Relaxed crystal structures

Rb2WBr6 (I4/mmm), relaxed in r2SCAN:
{"group": "I4/mmm", "cell": {"a": 7.359, "c": 11.05}, "sites": [["Rb", "4d", 0, 0.5, 0.25], ["W", "2a", 0, 0, 0], ["Br", "4e", 0, 0, 0.2336], ["Br", "8h", 0.2429, 0.2429, 0]]}

Rb3Mo2I9 (R3m), relaxed in r2SCAN:
{"group": "R3m", "cell": {"a": 8.135, "c": 30.61}, "sites": [["Mo", "3a", 0, 0, 0.0545], ["Mo", "3a", 0, 0, 0.9446], ["Rb", "3a", 0, 0, 0.6655], ["Rb", "3a", 0, 0, 0.2067], ["Rb", "3a", 0, 0, 0.4568], ["I", "9b", 0.1637, 0.8363, -0.0004], ["I", "9b", 0.8378, 0.1622, 0.1061], ["I", "9b", 0.8357, 0.1643, 0.8945]]}

Rb2Tl3Mo2I11 (Cm), relaxed in r2SCAN:
{"group": "Cm", "cell": {"a": 13.964, "b": 8.387, "c": 12.999, "beta": 91.96}, "sites": [["Mo", "2a", 0.0042, 0, 0.1276], ["Mo", "2a", 0.9827, 0, 0.8694], ["Rb", "2a", 0.3262, 0, -0.022], ["Rb", "2a", 0.6796, 0, 0.259], ["Tl", "2a", 0.6857, 0, 0.7026], ["Tl", "2a", 0.3466, 0, 0.4747], ["Tl", "2a", 1.005, 0, 0.5153], ["I", "2a", 0.8264, 0, 0.0081], ["I", "4b", 0.0658, 0.245, -0.0064], ["I", "2a", 0.1864, 0, 0.219], ["I", "4b", 0.9384, 0.2347, 0.2607], ["I", "2a", 0.1427, 0, 0.7533], ["I", "4b", 0.8964, 0.2346, 0.7441], ["I", "4b", 0.1809, 0.2652, 0.4951]]}

Rb2PdCl4 (I4/mmm), relaxed in r2SCAN:
{"group": "I4/mmm", "cell": {"a": 5.017, "c": 15.882}, "sites": [["Pd", "2a", 0, 0, 0], ["Cl", "4c", 0, 0.5, 0], ["Cl", "4e", 0, 0, 0.1532], ["Rb", "4e", 0, 0, 0.3614]]}

Rb2TlPdCl5 (Pmma), relaxed in r2SCAN:
{"group": "Pmma", "cell": {"a": 6.93, "b": 11.186, "c": 7.062}, "sites": [["Pd", "2e", 0.25, 0, 0.2501], ["Cl", "2a", 0, 0, 0], ["Cl", "2c", 0, 0, 0.5], ["Cl", "4k", 0.25, 0.2236, 0.2496], ["Rb", "4k", 0.25, 0.2056, 0.7499], ["Tl", "2f", 0.25, 0.5, 0.2776], ["Cl", "2f", 0.25, 0.5, 0.6937]]}

Rb2TlPdCl5 (Cmmm), relaxed in r2SCAN:
{"group": "Cmmm", "cell": {"a": 9.912, "b": 9.924, "c": 11.18}, "sites": [["Pd", "4g", 0.2498, 0, 0], ["Cl", "2a", 0, 0, 0], ["Cl", "2b", 0.5, 0, 0], ["Cl", "4e", 0.25, 0.25, 0], ["Cl", "8o", 0.25, 0, 0.2236], ["Rb", "8n", 0, 0.2502, 0.2053], ["Tl", "4h", 0.2253, 0, 0.5], ["Cl", "4j", 0, 0.2046, 0.5]]}

Rb2TlPdCl5 (Cmcm), relaxed in r2SCAN:
{"group": "Cmcm", "cell": {"a": 10.793, "b": 13.269, "c": 7.183}, "sites": [["Pd", "4c", 0, 0.1251, 0.25], ["Cl", "4a", 0, 0, 0], ["Cl", "8f", 0, 0.2748, 0.0112], ["Cl", "8g", 0.2236, 0.1149, 0.25], ["Rb", "8g", 0.211, 0.1434, 0.75], ["Tl", "4c", 0, 0.4335, 0.75]]}

Rb2TlPdCl5 (P4/nmm), relaxed in r2SCAN:
{"group": "P4/nmm", "origin": 2, "cell": {"a": 6.962, "c": 11.328}, "sites": [["Rb", "2a", 0.75, 0.25, 0], ["Rb", "2c", 0.25, 0.25, 0.294], ["Tl", "2c", 0.25, 0.25, 0.7001], ["Pd", "2b", 0.75, 0.25, 0.5], ["Cl", "2c", 0.25, 0.25, 0.9954], ["Cl", "4e", 0, 0, 0.5], ["Cl", "4f", 0.75, 0.25, 0.2808]]}
